Relaxed structures: Ag(111) on TiO2-ended BaTiO3(001) (cubic perovskite structure)

The metal film is strained to fit the substrate, and the learned potential PET-MAD placed it. DFT then relaxed the substrate's upper half and the film's two nearest planes, with the rest of the film rigid.

The substrate's slab alone (15 Ba, 45 O and 15 Ti atoms), relaxed in r2SCAN+rVV10:
75
Lattice="3.9824 3.9824 0 -7.9648 11.9472 0 0 0 30.9666" pbc="T T F"
Ba 0.006 0.007 5.522
O 1.987 1.987 5.5
Ba 0.006 3.989 5.522
O -1.995 5.97 5.5
O 1.987 5.97 5.5
Ba -3.976 7.972 5.522
Ba 0.006 7.972 5.522
O -5.978 9.952 5.5
O -1.995 9.952 5.5
Ba -3.976 11.954 5.522
O -0.008 1.987 7.413
Ti 2.004 2.006 7.386
O -1.995 3.974 7.413
O 1.987 3.974 7.413
Ti -1.978 5.988 7.386
O -0.008 5.969 7.413
Ti 2.004 5.988 7.386
O -1.995 7.957 7.413
Ti -5.96 9.97 7.386
O -3.99 9.952 7.413
Ti -1.978 9.97 7.386
O -0.008 9.952 7.413
O -5.978 11.939 7.413
O -1.995 11.939 7.413
O -3.99 13.934 7.413
Ba 0 0 9.457
O 1.991 1.991 9.457
Ba 0 3.982 9.457
O -1.991 5.974 9.457
O 1.991 5.974 9.457
Ba -3.982 7.965 9.457
Ba 0 7.965 9.457
O -5.974 9.956 9.457
O -1.991 9.956 9.457
Ba -3.982 11.947 9.457
O -0.051 2.02 11.435
O -2.018 4.033 11.434
O 1.964 4.034 11.435
Ti -1.923 5.907 11.412
Ti 2.059 5.907 11.409
O -0.05 6.002 11.435
O -2.018 8.016 11.435
Ti -5.904 9.89 11.411
Ti -1.923 9.889 11.412
O -4.032 9.985 11.435
O -0.05 9.984 11.434
O -6 11.999 11.434
O -2.018 12 11.435
Ti -5.904 13.872 11.411
O -4.032 13.968 11.435
O 1.97 2.018 13.445
O -2.015 5.998 13.444
O 1.967 6 13.448
O -5.995 9.985 13.445
O -2.013 9.982 13.443
Ba 0.015 3.971 13.522
Ba -3.967 7.954 13.522
Ba 0.014 7.953 13.522
Ba -7.948 11.938 13.522
Ba -3.966 11.937 13.522
Ti -1.919 5.905 15.317
Ti 2.064 5.907 15.317
Ti -5.897 9.891 15.317
Ti -1.919 9.888 15.316
Ti -5.897 13.877 15.317
O -0.105 2.052 15.442
O -2.054 4.085 15.445
O 1.926 4.08 15.442
O -0.103 6.038 15.444
O -2.052 8.067 15.441
O -4.075 10.021 15.441
O -0.101 10.021 15.444
O -6.031 12.051 15.444
O -2.049 12.053 15.44
O -4.081 14.005 15.443

The substrate's slab alone (15 Ba, 45 O and 15 Ti atoms), relaxed in r2SCAN+rVV10:
75
Lattice="3.9824 3.9824 0 -7.9648 11.9472 0 0 0 30.9666" pbc="T T F"
Ba 0.006 0.007 5.522
O 1.987 1.987 5.5
Ba 0.006 3.989 5.522
O -1.995 5.97 5.5
O 1.987 5.97 5.5
Ba -3.976 7.972 5.522
Ba 0.006 7.972 5.522
O -5.978 9.952 5.5
O -1.995 9.952 5.5
Ba -3.976 11.954 5.522
O -0.008 1.987 7.413
Ti 2.004 2.006 7.386
O -1.995 3.974 7.413
O 1.987 3.974 7.413
Ti -1.978 5.988 7.386
O -0.008 5.969 7.413
Ti 2.004 5.988 7.386
O -1.995 7.957 7.413
Ti -5.96 9.97 7.386
O -3.99 9.952 7.413
Ti -1.978 9.97 7.386
O -0.008 9.952 7.413
O -5.978 11.939 7.413
O -1.995 11.939 7.413
O -3.99 13.934 7.413
Ba 0 0 9.457
O 1.991 1.991 9.457
Ba 0 3.982 9.457
O -1.991 5.974 9.457
O 1.991 5.974 9.457
Ba -3.982 7.965 9.457
Ba 0 7.965 9.457
O -5.974 9.956 9.457
O -1.991 9.956 9.457
Ba -3.982 11.947 9.457
O -0.005 1.992 11.428
O -1.993 3.987 11.428
O 1.989 3.987 11.428
Ti -1.984 5.966 11.405
O -0.005 5.975 11.428
Ti 1.998 5.966 11.405
O -1.993 7.97 11.428
Ti -5.966 9.948 11.405
Ti -1.984 9.948 11.405
O -3.988 9.957 11.428
O -0.005 9.957 11.428
O -5.976 11.952 11.428
O -1.993 11.952 11.428
Ti -5.966 13.931 11.405
O -3.988 13.94 11.428
O 1.979 2.003 13.434
O -2.004 5.985 13.434
O 1.979 5.985 13.434
O -5.986 9.967 13.434
O -2.004 9.968 13.434
Ba 0.011 3.971 13.506
Ba -3.972 7.953 13.506
Ba 0.011 7.953 13.506
Ba -7.954 11.936 13.506
Ba -3.972 11.936 13.506
Ti -1.914 5.895 15.31
Ti 2.069 5.895 15.31
Ti -5.896 9.877 15.31
Ti -1.914 9.877 15.31
Ti -5.896 13.86 15.31
O -0.1 2.05 15.435
O -2.051 4.081 15.435
O 1.931 4.081 15.435
O -0.1 6.033 15.435
O -2.051 8.064 15.435
O -4.082 10.015 15.435
O -0.1 10.015 15.435
O -6.034 12.046 15.435
O -2.051 12.046 15.435
O -4.082 13.998 15.435

The strained film alone (48 Ag atoms), relaxed in r2SCAN+rVV10:
48
Lattice="3.9824 3.9824 0 -7.9648 11.9472 0 0 0 30.9666" pbc="T T F"
Ag 0.429 1.97 17.557
Ag 2.42 3.962 17.557
Ag -0.235 4.625 17.557
Ag -2.89 5.289 17.557
Ag 1.756 6.617 17.557
Ag -0.899 7.28 17.557
Ag -3.553 7.944 17.557
Ag -1.562 9.935 17.557
Ag -4.217 10.599 17.557
Ag -6.872 11.263 17.557
Ag -2.226 12.59 17.557
Ag -4.881 13.254 17.557
Ag 0.902 3.483 20.006
Ag -1.753 4.147 20.006
Ag 2.893 5.474 20.006
Ag 0.238 6.138 20.006
Ag -2.416 6.802 20.006
Ag -0.425 8.793 20.006
Ag -3.08 9.457 20.006
Ag -5.735 10.12 20.006
Ag -1.089 11.448 20.006
Ag -3.744 12.111 20.006
Ag -6.399 12.775 20.006
Ag -4.408 14.767 20.006
Ag 0.031 0.361 22.422
Ag 2.023 2.352 22.422
Ag -0.632 3.016 22.422
Ag 1.359 5.007 22.422
Ag -1.296 5.67 22.422
Ag -3.951 6.334 22.422
Ag 0.695 7.662 22.422
Ag -1.96 8.325 22.422
Ag -4.615 8.989 22.422
Ag -2.623 10.98 22.422
Ag -5.278 11.644 22.422
Ag -3.287 13.635 22.422
Ag 0.474 1.909 24.774
Ag 2.465 3.901 24.774
Ag -0.19 4.564 24.774
Ag -2.845 5.228 24.774
Ag 1.802 6.556 24.774
Ag -0.853 7.219 24.774
Ag -3.508 7.883 24.774
Ag -1.517 9.874 24.774
Ag -4.172 10.538 24.774
Ag -6.827 11.202 24.774
Ag -2.181 12.529 24.774
Ag -4.836 13.193 24.774
